Relaxed structures from a DFT study of an adlayer of tmeda on Co/Si-terminated CoSi2(110)

They can include metastable forms and reference structures, such as a clean host or a free molecule. Learned potentials proposed many of the starting structures, and made any amorphous part.

A slab (C6Co40H16N2Si80), relaxed in rev-vdW-DF2 with the first 72 atoms held:
144
Lattice="13.1029 0 0 -4.3676 12.3535 0 0 0 27.5" pbc="T T F"
Co 0 0 6
Co 6.551 0 6
Si 2.184 0.772 6
Si 8.735 0.772 6
Si 0 2.316 6
Si 6.551 2.316 6
Co 2.184 3.088 6
Co 8.735 3.088 6
Si 4.368 3.861 6
Si 10.919 3.861 6
Si 2.184 5.405 6
Si 8.735 5.405 6
Co -2.184 6.177 6
Co 4.368 6.177 6
Si 0 6.949 6
Si 6.551 6.949 6
Si -2.184 8.493 6
Si 4.368 8.493 6
Co 0 9.265 6
Co 6.552 9.265 6
Si 2.184 10.037 6
Si 8.735 10.037 6
Si 0 11.581 6
Si 6.551 11.581 6
Co 3.276 0 7.891
Co 9.827 0 7.891
Si 5.46 0.772 7.891
Si 12.011 0.772 7.891
Si 3.276 2.316 7.891
Si 9.827 2.316 7.891
Co -1.092 3.088 7.891
Co 5.459 3.088 7.891
Si 1.092 3.861 7.891
Si 7.643 3.861 7.891
Si -1.092 5.405 7.891
Si 5.46 5.405 7.891
Co 1.092 6.177 7.891
Co 7.643 6.177 7.891
Si 3.276 6.949 7.891
Si 9.827 6.949 7.891
Si 1.092 8.493 7.891
Si 7.643 8.493 7.891
Co -3.276 9.265 7.891
Co 3.276 9.265 7.891
Si -1.092 10.037 7.891
Si 5.46 10.037 7.891
Si -3.276 11.581 7.891
Si 3.276 11.581 7.891
Co 0 0 9.783
Co 6.551 0 9.783
Si 2.184 0.772 9.783
Si 8.735 0.772 9.783
Si 0 2.316 9.783
Si 6.551 2.316 9.783
Co 2.184 3.088 9.783
Co 8.735 3.088 9.783
Si 4.368 3.861 9.783
Si 10.919 3.861 9.783
Si 2.184 5.405 9.783
Si 8.735 5.405 9.783
Co -2.184 6.177 9.783
Co 4.368 6.177 9.783
Si 0 6.949 9.783
Si 6.551 6.949 9.783
Si -2.184 8.493 9.783
Si 4.368 8.493 9.783
Co 0 9.265 9.783
Co 6.552 9.265 9.783
Si 2.184 10.037 9.783
Si 8.735 10.037 9.783
Si 0 11.581 9.783
Si 6.551 11.581 9.783
Co 3.277 0.028 11.639
Co -1.068 3.094 11.633
Co 5.443 3.105 11.626
Co 1.108 6.16 11.626
Co 7.619 6.171 11.634
Co 3.275 9.236 11.639
Co 9.821 0.006 11.654
Si 5.478 0.782 11.696
Si 12.021 0.771 11.687
Si 9.831 2.339 11.695
Si 7.647 3.847 11.701
Si -1.095 5.418 11.7
Si 9.824 6.925 11.695
Si 1.074 8.482 11.696
Si 7.634 8.494 11.687
Co -3.27 9.258 11.654
Si -1.077 10.044 11.691
Si 5.468 10.035 11.681
Si -3.284 11.584 11.681
Si 3.261 11.573 11.691
Si 3.241 2.362 11.757
Si 1.138 3.832 11.766
Si 5.414 5.433 11.765
Si 3.311 6.902 11.758
Si 2.186 0.771 13.489
Si 8.723 0.79 13.515
Si -0.035 2.335 13.546
Si 4.441 3.81 13.538
Si 2.11 5.454 13.539
Si 6.586 6.931 13.545
Si -2.171 8.474 13.515
Si 4.364 8.495 13.49
Si 2.192 10.037 13.536
Si 8.721 10.051 13.519
Si -0.006 11.58 13.535
Si 6.565 11.568 13.519
Co 0.011 0.016 13.554
Co 6.551 0.004 13.563
Si 6.524 2.344 13.584
Co 8.742 3.103 13.571
Si 10.949 3.833 13.555
Si 8.706 5.432 13.555
Co 10.913 6.162 13.571
Si 0.027 6.921 13.583
Co 6.541 9.249 13.554
Co 0.001 9.26 13.564
Co 2.202 3.12 13.795
Co 4.351 6.144 13.795
N 2.224 3.077 16.052
H 4.259 3.56 16.069
H 2.293 5.699 16.068
N 4.327 6.182 16.051
H 1.639 1.038 16.165
H 3.405 1.316 16.178
H 0.653 4.521 16.218
H 5.898 4.739 16.216
H 3.147 7.944 16.177
H 4.913 8.222 16.166
H 0.148 2.83 16.346
H 6.402 6.43 16.345
C 2.437 1.691 16.538
C 4.114 7.568 16.538
C 0.935 3.542 16.624
C 3.36 3.869 16.62
C 3.192 5.39 16.62
C 5.616 5.717 16.622
H 2.428 1.676 17.645
H 4.122 7.583 17.645
H 3.497 3.537 17.667
H 1.002 3.594 17.728
H 3.054 5.723 17.667
H 5.55 5.665 17.726

A slab (C12Co40H32N4Si80), relaxed in rev-vdW-DF2 with the first 72 atoms held:
168
Lattice="13.1029 0 0 -4.3676 12.3535 0 0 0 27.5" pbc="T T F"
Co 0 0 6
Co 6.551 0 6
Si 2.184 0.772 6
Si 8.735 0.772 6
Si 0 2.316 6
Si 6.551 2.316 6
Co 2.184 3.088 6
Co 8.735 3.088 6
Si 4.368 3.861 6
Si 10.919 3.861 6
Si 2.184 5.405 6
Si 8.735 5.405 6
Co -2.184 6.177 6
Co 4.368 6.177 6
Si 0 6.949 6
Si 6.551 6.949 6
Si -2.184 8.493 6
Si 4.368 8.493 6
Co 0 9.265 6
Co 6.552 9.265 6
Si 2.184 10.037 6
Si 8.735 10.037 6
Si 0 11.581 6
Si 6.551 11.581 6
Co 3.276 0 7.891
Co 9.827 0 7.891
Si 5.46 0.772 7.891
Si 12.011 0.772 7.891
Si 3.276 2.316 7.891
Si 9.827 2.316 7.891
Co -1.092 3.088 7.891
Co 5.459 3.088 7.891
Si 1.092 3.861 7.891
Si 7.643 3.861 7.891
Si -1.092 5.405 7.891
Si 5.46 5.405 7.891
Co 1.092 6.177 7.891
Co 7.643 6.177 7.891
Si 3.276 6.949 7.891
Si 9.827 6.949 7.891
Si 1.092 8.493 7.891
Si 7.643 8.493 7.891
Co -3.276 9.265 7.891
Co 3.276 9.265 7.891
Si -1.092 10.037 7.891
Si 5.46 10.037 7.891
Si -3.276 11.581 7.891
Si 3.276 11.581 7.891
Co 0 0 9.783
Co 6.551 0 9.783
Si 2.184 0.772 9.783
Si 8.735 0.772 9.783
Si 0 2.316 9.783
Si 6.551 2.316 9.783
Co 2.184 3.088 9.783
Co 8.735 3.088 9.783
Si 4.368 3.861 9.783
Si 10.919 3.861 9.783
Si 2.184 5.405 9.783
Si 8.735 5.405 9.783
Co -2.184 6.177 9.783
Co 4.368 6.177 9.783
Si 0 6.949 9.783
Si 6.551 6.949 9.783
Si -2.184 8.493 9.783
Si 4.368 8.493 9.783
Co 0 9.265 9.783
Co 6.552 9.265 9.783
Si 2.184 10.037 9.783
Si 8.735 10.037 9.783
Si 0 11.581 9.783
Si 6.551 11.581 9.783
Co 3.298 0.023 11.614
Co -1.067 3.095 11.642
Co 5.437 3.065 11.614
Co 1.115 6.2 11.614
Co 7.619 6.17 11.643
Co 3.253 9.242 11.614
Co -3.251 9.272 11.642
Co 5.435 12.347 11.642
Si 12.009 0.762 11.683
Si 9.829 2.326 11.683
Si 7.636 3.843 11.685
Si -1.085 5.423 11.685
Si 9.825 6.939 11.683
Si 7.646 8.503 11.683
Si 5.452 10.02 11.685
Si -3.269 11.6 11.685
Si 5.513 0.735 11.765
Si 3.222 2.354 11.765
Si 1.138 3.862 11.753
Si 5.413 5.404 11.752
Si 3.329 6.911 11.765
Si 1.038 8.531 11.765
Si -1.046 10.039 11.753
Si 3.229 11.58 11.752
Co 0.015 0.018 13.548
Si 2.223 0.754 13.539
Si 8.748 0.768 13.515
Si -0.013 2.322 13.515
Si 6.512 2.334 13.538
Co 8.72 3.071 13.548
Si 4.446 3.785 13.541
Si 10.905 3.866 13.529
Si 8.75 5.399 13.529
Si 2.105 5.481 13.541
Co -2.169 6.194 13.548
Si 0.04 6.931 13.539
Si 6.564 6.945 13.515
Si -2.197 8.498 13.515
Si 4.328 8.511 13.538
Co 6.537 9.248 13.548
Si 2.262 9.961 13.541
Si 8.721 10.043 13.529
Si 6.566 11.576 13.529
Si -0.079 11.658 13.541
Co 2.183 3.145 13.776
Co 4.368 6.12 13.775
Co -0.001 9.322 13.776
Co 2.184 12.297 13.775
N 2.092 3.181 16.077
H 4.155 3.487 16.094
H 5.891 4.502 16.108
H 0.659 4.765 16.108
H 2.395 5.779 16.093
N 4.457 6.086 16.076
N -0.092 9.357 16.077
H 1.971 9.664 16.094
H 3.707 10.678 16.108
H -1.525 10.942 16.109
H 0.211 11.956 16.093
N 2.274 12.262 16.076
H 1.302 1.216 16.187
H 7.432 1.873 16.187
H -0.882 7.393 16.187
H 5.248 8.05 16.187
H 3.079 1.322 16.293
H 5.655 1.768 16.291
H -0.003 3.139 16.291
H 6.553 6.128 16.29
H 0.895 7.499 16.292
H 3.47 7.944 16.291
H -2.187 9.316 16.291
H 4.369 12.304 16.29
C 6.596 1.292 16.597
C 2.138 1.798 16.598
C 0.836 3.788 16.575
C 5.714 5.479 16.574
C 4.412 7.469 16.597
C -0.047 7.975 16.598
C -1.348 9.965 16.575
C 3.53 11.655 16.574
C 3.288 3.867 16.653
C 3.262 5.399 16.652
C 1.104 10.044 16.653
C 1.078 11.576 16.652
H 6.661 1.285 17.704
H 2.071 1.805 17.705
H 3.395 3.525 17.702
H 0.862 3.887 17.679
H 5.689 5.381 17.678
H 3.154 5.742 17.701
H 4.477 7.462 17.704
H -0.113 7.982 17.705
H 1.211 9.701 17.702
H -1.322 10.063 17.679
H 3.505 11.558 17.678
H 0.97 11.919 17.701

A slab (C12Co40H32N4Si80), relaxed in rev-vdW-DF2 with the first 72 atoms held:
168
Lattice="13.1029 0 0 -4.3676 12.3535 0 0 0 27.5" pbc="T T F"
Co 0 0 6
Co 6.551 0 6
Si 2.184 0.772 6
Si 8.735 0.772 6
Si 0 2.316 6
Si 6.551 2.316 6
Co 2.184 3.088 6
Co 8.735 3.088 6
Si 4.368 3.861 6
Si 10.919 3.861 6
Si 2.184 5.405 6
Si 8.735 5.405 6
Co -2.184 6.177 6
Co 4.368 6.177 6
Si 0 6.949 6
Si 6.551 6.949 6
Si -2.184 8.493 6
Si 4.368 8.493 6
Co 0 9.265 6
Co 6.552 9.265 6
Si 2.184 10.037 6
Si 8.735 10.037 6
Si 0 11.581 6
Si 6.551 11.581 6
Co 3.276 0 7.891
Co 9.827 0 7.891
Si 5.46 0.772 7.891
Si 12.011 0.772 7.891
Si 3.276 2.316 7.891
Si 9.827 2.316 7.891
Co -1.092 3.088 7.891
Co 5.459 3.088 7.891
Si 1.092 3.861 7.891
Si 7.643 3.861 7.891
Si -1.092 5.405 7.891
Si 5.46 5.405 7.891
Co 1.092 6.177 7.891
Co 7.643 6.177 7.891
Si 3.276 6.949 7.891
Si 9.827 6.949 7.891
Si 1.092 8.493 7.891
Si 7.643 8.493 7.891
Co -3.276 9.265 7.891
Co 3.276 9.265 7.891
Si -1.092 10.037 7.891
Si 5.46 10.037 7.891
Si -3.276 11.581 7.891
Si 3.276 11.581 7.891
Co 0 0 9.783
Co 6.551 0 9.783
Si 2.184 0.772 9.783
Si 8.735 0.772 9.783
Si 0 2.316 9.783
Si 6.551 2.316 9.783
Co 2.184 3.088 9.783
Co 8.735 3.088 9.783
Si 4.368 3.861 9.783
Si 10.919 3.861 9.783
Si 2.184 5.405 9.783
Si 8.735 5.405 9.783
Co -2.184 6.177 9.783
Co 4.368 6.177 9.783
Si 0 6.949 9.783
Si 6.551 6.949 9.783
Si -2.184 8.493 9.783
Si 4.368 8.493 9.783
Co 0 9.265 9.783
Co 6.552 9.265 9.783
Si 2.184 10.037 9.783
Si 8.735 10.037 9.783
Si 0 11.581 9.783
Si 6.551 11.581 9.783
Co 5.483 3.124 11.62
Co 7.62 6.141 11.62
Co 3.299 9.3 11.619
Co 5.436 12.318 11.619
Co 3.306 0.008 11.658
Si 11.989 0.748 11.68
Si 5.512 0.795 11.737
Si 3.298 2.341 11.68
Si 9.775 2.293 11.737
Co 11.981 3.081 11.657
Si 1.087 3.846 11.669
Si -1.087 5.419 11.669
Co 1.123 6.184 11.657
Si 9.805 6.924 11.68
Si 3.329 6.972 11.737
Si 1.114 8.518 11.68
Si 7.591 8.47 11.737
Co 9.797 9.257 11.658
Si -1.097 10.023 11.669
Si -3.27 11.596 11.669
Si 7.704 3.824 11.77
Si 5.399 5.442 11.77
Si 5.52 10.001 11.769
Si 3.215 11.618 11.769
Si 10.871 3.897 13.442
Si 2.232 5.369 13.442
Si 8.686 10.075 13.44
Si 0.05 11.544 13.441
Si 8.808 0.676 13.535
Si 2.135 0.786 13.497
Si 0.048 2.304 13.498
Si 6.479 2.412 13.536
Co 2.212 3.1 13.539
Co 10.891 6.165 13.54
Si 6.624 6.854 13.536
Si -0.047 6.961 13.498
Si -2.135 8.479 13.497
Si 4.295 8.589 13.536
Co 0.029 9.276 13.539
Co 8.706 12.343 13.539
Si 4.424 3.852 13.596
Si 8.679 5.413 13.597
Si 2.241 10.028 13.596
Si 6.495 11.591 13.596
Co 6.547 0.082 13.771
Co 8.74 3.005 13.77
Co 4.363 6.26 13.77
Co 6.556 9.183 13.771
H 4.386 1.331 15.847
H 10.899 1.744 15.844
H 2.205 7.511 15.848
H 8.718 7.941 15.85
H 8.783 0.691 16.027
H 6.502 2.386 16.028
H 6.605 6.882 16.028
H 4.318 8.571 16.027
N 6.236 0.319 16.088
N 9.051 2.758 16.091
H 11.036 3.509 16.076
H 2.075 5.744 16.074
N 4.057 6.503 16.089
N 6.865 8.95 16.087
H 8.847 9.709 16.07
H -0.115 11.917 16.071
C 4.793 0.465 16.388
C 10.493 2.608 16.389
C 2.614 6.647 16.39
C 8.308 8.807 16.388
H 6.938 11.023 16.45
H 3.985 4.43 16.453
H 9.129 4.831 16.455
H 1.791 10.599 16.451
C 6.881 1.545 16.631
C 8.404 1.532 16.631
H 7.505 4.125 16.584
H 5.608 5.139 16.575
C 4.699 7.731 16.63
C 6.223 7.722 16.63
H 5.315 10.315 16.57
H 3.415 11.304 16.575
C 8.566 3.955 16.805
C 4.548 5.307 16.801
C 6.374 10.147 16.797
C 2.356 11.474 16.799
H 4.645 0.607 17.478
H 10.642 2.461 17.479
H 2.466 6.789 17.48
H 8.456 8.669 17.479
H 8.773 1.383 17.667
H 6.512 1.692 17.667
H 6.592 7.577 17.667
H 4.33 7.878 17.667
H 8.706 3.843 17.9
H 4.412 5.419 17.897
H 6.508 10.035 17.893
H 2.219 11.586 17.895

A slab (C12Co40H32N4Si80), relaxed in rev-vdW-DF2 with the first 72 atoms held:
168
Lattice="13.1029 0 0 -4.3676 12.3535 0 0 0 27.5" pbc="T T F"
Co 0 0 6
Co 6.551 0 6
Si 2.184 0.772 6
Si 8.735 0.772 6
Si 0 2.316 6
Si 6.551 2.316 6
Co 2.184 3.088 6
Co 8.735 3.088 6
Si 4.368 3.861 6
Si 10.919 3.861 6
Si 2.184 5.405 6
Si 8.735 5.405 6
Co -2.184 6.177 6
Co 4.368 6.177 6
Si 0 6.949 6
Si 6.551 6.949 6
Si -2.184 8.493 6
Si 4.368 8.493 6
Co 0 9.265 6
Co 6.552 9.265 6
Si 2.184 10.037 6
Si 8.735 10.037 6
Si 0 11.581 6
Si 6.551 11.581 6
Co 3.276 0 7.891
Co 9.827 0 7.891
Si 5.46 0.772 7.891
Si 12.011 0.772 7.891
Si 3.276 2.316 7.891
Si 9.827 2.316 7.891
Co -1.092 3.088 7.891
Co 5.459 3.088 7.891
Si 1.092 3.861 7.891
Si 7.643 3.861 7.891
Si -1.092 5.405 7.891
Si 5.46 5.405 7.891
Co 1.092 6.177 7.891
Co 7.643 6.177 7.891
Si 3.276 6.949 7.891
Si 9.827 6.949 7.891
Si 1.092 8.493 7.891
Si 7.643 8.493 7.891
Co -3.276 9.265 7.891
Co 3.276 9.265 7.891
Si -1.092 10.037 7.891
Si 5.46 10.037 7.891
Si -3.276 11.581 7.891
Si 3.276 11.581 7.891
Co 0 0 9.783
Co 6.551 0 9.783
Si 2.184 0.772 9.783
Si 8.735 0.772 9.783
Si 0 2.316 9.783
Si 6.551 2.316 9.783
Co 2.184 3.088 9.783
Co 8.735 3.088 9.783
Si 4.368 3.861 9.783
Si 10.919 3.861 9.783
Si 2.184 5.405 9.783
Si 8.735 5.405 9.783
Co -2.184 6.177 9.783
Co 4.368 6.177 9.783
Si 0 6.949 9.783
Si 6.551 6.949 9.783
Si -2.184 8.493 9.783
Si 4.368 8.493 9.783
Co 0 9.265 9.783
Co 6.552 9.265 9.783
Si 2.184 10.037 9.783
Si 8.735 10.037 9.783
Si 0 11.581 9.783
Si 6.551 11.581 9.783
Co 3.303 0.037 11.61
Co -1.068 3.096 11.638
Co 5.441 3.067 11.623
Co 1.11 6.199 11.623
Co 7.62 6.169 11.638
Co 3.248 9.229 11.61
Si 12.009 0.772 11.674
Si 9.834 2.341 11.677
Si 7.631 3.842 11.69
Si -1.08 5.423 11.69
Si 9.821 6.924 11.677
Si 7.646 8.494 11.674
Co -3.243 9.271 11.664
Si 5.442 10.014 11.674
Si -1.037 10.06 11.735
Si -3.258 11.605 11.674
Si 3.221 11.559 11.736
Co 5.427 12.348 11.663
Si 5.521 0.746 11.769
Si 3.223 2.364 11.766
Si 1.137 3.862 11.754
Si 5.415 5.403 11.754
Si 3.328 6.901 11.766
Si 1.031 8.519 11.769
Si 8.678 0.82 13.437
Si -2.126 8.445 13.436
Co 0.021 0.024 13.535
Si 2.223 0.765 13.534
Si -0.017 2.329 13.518
Si 4.445 3.782 13.546
Si 10.908 3.85 13.536
Si 8.747 5.415 13.536
Si 2.107 5.484 13.546
Si 6.569 6.937 13.518
Si 4.329 8.501 13.534
Co 6.531 9.242 13.535
Si 2.258 9.946 13.531
Si 8.686 10.065 13.49
Si 6.6 11.554 13.491
Si -0.074 11.673 13.531
Si 6.494 2.338 13.602
Co 8.713 3.086 13.551
Co -2.162 6.18 13.551
Si 0.058 6.927 13.603
Co 2.182 3.152 13.782
Co 4.37 6.114 13.782
Co -0.001 9.34 13.764
Co 2.185 12.28 13.764
H -2.16 10.579 15.847
H 4.343 11.041 15.849
H 2.234 9.976 16.019
H -0.05 11.644 16.018
H 8.836 0.455 16.075
N 2.084 3.19 16.07
H 4.152 3.472 16.112
H 5.887 4.479 16.111
H 0.666 4.788 16.111
H 2.4 5.796 16.112
N 4.468 6.078 16.07
H -2.286 8.813 16.074
N -0.306 9.578 16.096
N 2.489 12.042 16.096
H 1.271 1.235 16.181
H 5.282 8.033 16.179
H 3.048 1.317 16.276
H -0.013 3.166 16.278
H 6.566 6.101 16.277
H 3.504 7.951 16.275
C -1.75 9.717 16.391
C 3.933 11.904 16.393
H 6.924 1.759 16.465
H -0.375 7.507 16.465
H 5.301 1.051 16.585
C 2.116 1.805 16.589
C 0.831 3.805 16.569
C 5.721 5.463 16.568
C 4.437 7.463 16.588
H 1.249 8.215 16.586
C 0.33 10.811 16.632
C 1.853 10.809 16.632
C 3.282 3.867 16.655
C 3.271 5.401 16.655
C 6.361 0.881 16.81
C 0.188 8.385 16.81
H -1.903 9.86 17.481
H 4.085 11.761 17.483
H 2.055 1.811 17.696
H 3.37 3.528 17.707
H 0.857 3.893 17.673
H 5.696 5.374 17.673
H 3.183 5.74 17.707
H 4.499 7.457 17.695
H 2.224 10.654 17.667
H -0.042 10.966 17.666
H 6.496 0.767 17.906
H 0.052 8.499 17.906

A slab (C18Co40H48N6Si80), relaxed in rev-vdW-DF2 with the first 72 atoms held:
192
Lattice="13.1029 0 0 -4.3676 12.3535 0 0 0 27.5" pbc="T T F"
Co 0 0 6
Co 6.551 0 6
Si 2.184 0.772 6
Si 8.735 0.772 6
Si 0 2.316 6
Si 6.551 2.316 6
Co 2.184 3.088 6
Co 8.735 3.088 6
Si 4.368 3.861 6
Si 10.919 3.861 6
Si 2.184 5.405 6
Si 8.735 5.405 6
Co -2.184 6.177 6
Co 4.368 6.177 6
Si 0 6.949 6
Si 6.551 6.949 6
Si -2.184 8.493 6
Si 4.368 8.493 6
Co 0 9.265 6
Co 6.552 9.265 6
Si 2.184 10.037 6
Si 8.735 10.037 6
Si 0 11.581 6
Si 6.551 11.581 6
Co 3.276 0 7.891
Co 9.827 0 7.891
Si 5.46 0.772 7.891
Si 12.011 0.772 7.891
Si 3.276 2.316 7.891
Si 9.827 2.316 7.891
Co -1.092 3.088 7.891
Co 5.459 3.088 7.891
Si 1.092 3.861 7.891
Si 7.643 3.861 7.891
Si -1.092 5.405 7.891
Si 5.46 5.405 7.891
Co 1.092 6.177 7.891
Co 7.643 6.177 7.891
Si 3.276 6.949 7.891
Si 9.827 6.949 7.891
Si 1.092 8.493 7.891
Si 7.643 8.493 7.891
Co -3.276 9.265 7.891
Co 3.276 9.265 7.891
Si -1.092 10.037 7.891
Si 5.46 10.037 7.891
Si -3.276 11.581 7.891
Si 3.276 11.581 7.891
Co 0 0 9.783
Co 6.551 0 9.783
Si 2.184 0.772 9.783
Si 8.735 0.772 9.783
Si 0 2.316 9.783
Si 6.551 2.316 9.783
Co 2.184 3.088 9.783
Co 8.735 3.088 9.783
Si 4.368 3.861 9.783
Si 10.919 3.861 9.783
Si 2.184 5.405 9.783
Si 8.735 5.405 9.783
Co -2.184 6.177 9.783
Co 4.368 6.177 9.783
Si 0 6.949 9.783
Si 6.551 6.949 9.783
Si -2.184 8.493 9.783
Si 4.368 8.493 9.783
Co 0 9.265 9.783
Co 6.552 9.265 9.783
Si 2.184 10.037 9.783
Si 8.735 10.037 9.783
Si 0 11.581 9.783
Si 6.551 11.581 9.783
Co -1.093 3.11 11.63
Co 1.079 6.195 11.618
Co 7.677 6.215 11.618
Co 9.823 9.239 11.622
Co 3.264 9.259 11.614
Co -1.09 12.32 11.63
Si 5.453 0.759 11.679
Si 12.037 0.786 11.679
Si 3.256 2.298 11.688
Si 9.83 2.309 11.668
Co 5.446 3.103 11.71
Si 1.1 3.876 11.686
Si 7.653 3.885 11.668
Si 5.478 5.438 11.678
Si 3.272 6.941 11.681
Si 5.474 9.977 11.75
Si -3.285 11.562 11.685
Si 3.263 11.574 11.677
Co 5.469 12.323 11.69
Si -1.12 5.441 11.757
Si 9.893 6.92 11.77
Si 1.047 8.525 11.756
Si 7.606 8.537 11.78
Si -1.066 9.99 11.76
Si 6.631 11.534 13.437
Si 2.205 0.76 13.531
Si 8.696 0.791 13.54
Si -0.032 2.299 13.538
Si 6.624 2.253 13.466
Co 2.158 3.086 13.539
Co 8.758 3.11 13.519
Si 10.941 3.847 13.513
Si 4.29 3.931 13.534
Si 8.719 5.43 13.519
Co 4.389 6.223 13.53
Si 0.097 6.899 13.536
Si 6.605 6.9 13.542
Si 4.298 8.538 13.548
Si 2.219 10.003 13.526
Si -0.028 11.597 13.536
Co 2.166 12.317 13.542
Si 2.166 5.437 13.582
Si -2.263 8.539 13.551
Si 8.818 10 13.591
Co -4.357 12.333 13.554
Co -2.126 6.196 13.787
Co -0.034 9.238 13.783
Co 6.544 9.266 13.79
H 4.63 10.409 15.839
H 6.407 4.845 15.949
H 6.88 11.917 16.012
H 10.986 1.864 16.064
H 2.333 2.506 16.081
H -0.098 5.269 16.128
N -2.058 6.122 16.07
H 0.329 7.222 16.098
H -2.415 8.176 16.111
N -0.05 9.275 16.07
N 6.398 9.324 16.149
H -2.006 10.138 16.141
H 9.422 4.766 16.161
H 4.265 5.827 16.218
H 4.832 7.91 16.209
H 1.556 10.646 16.157
H 0.62 0.966 16.331
H 9.378 2.575 16.335
H 6.635 3.115 16.271
H -1.43 4.12 16.264
H 8.968 6.481 16.277
H 6.469 7.213 16.29
H 2.034 8.928 16.257
H -0.679 11.283 16.332
N 4.649 3.789 16.407
H 8.226 10.387 16.411
N 9.455 0.488 16.453
H 8.344 8.623 16.491
H 4.703 1.708 16.566
C 6.078 4.009 16.586
H 2.836 4.861 16.599
C -1.09 5.117 16.572
C 9.714 5.735 16.583
C -0.314 7.924 16.648
C 5.839 8.047 16.627
C 1.284 9.667 16.573
C -1.015 10.271 16.593
C 5.443 10.389 16.583
C 10.069 1.785 16.668
C -1.776 7.467 16.655
C 6.052 11.78 16.728
C 3.907 4.973 16.814
C 7.724 9.482 16.776
H 7.535 1.183 16.897
H 3.34 11.775 16.967
C 2.722 2.35 17.107
C 4.233 2.56 17.091
C 8.21 0.37 17.198
C 0.914 0.812 17.381
N 2.349 1.003 17.53
H 6.327 4.234 17.649
H 5.006 10.086 17.556
H 10.323 1.951 17.741
H -1.027 5.156 17.678
H 9.735 5.665 17.691
H -2.125 7.45 17.708
H 0.045 7.94 17.697
H 5.779 8.045 17.735
H 1.268 9.729 17.681
H -1.083 10.194 17.698
H -3.722 12.137 17.67
H 2.23 3.106 17.767
H 6.483 11.902 17.751
H 4.044 5.2 17.896
H 7.638 9.52 17.882
H 0.322 1.514 18.019
H 4.626 2.575 18.133
H 8.373 0.434 18.298
C 2.764 0.711 18.894
H 3.859 0.708 18.98
H -1.968 12.067 19.179
H 2.358 1.448 19.628
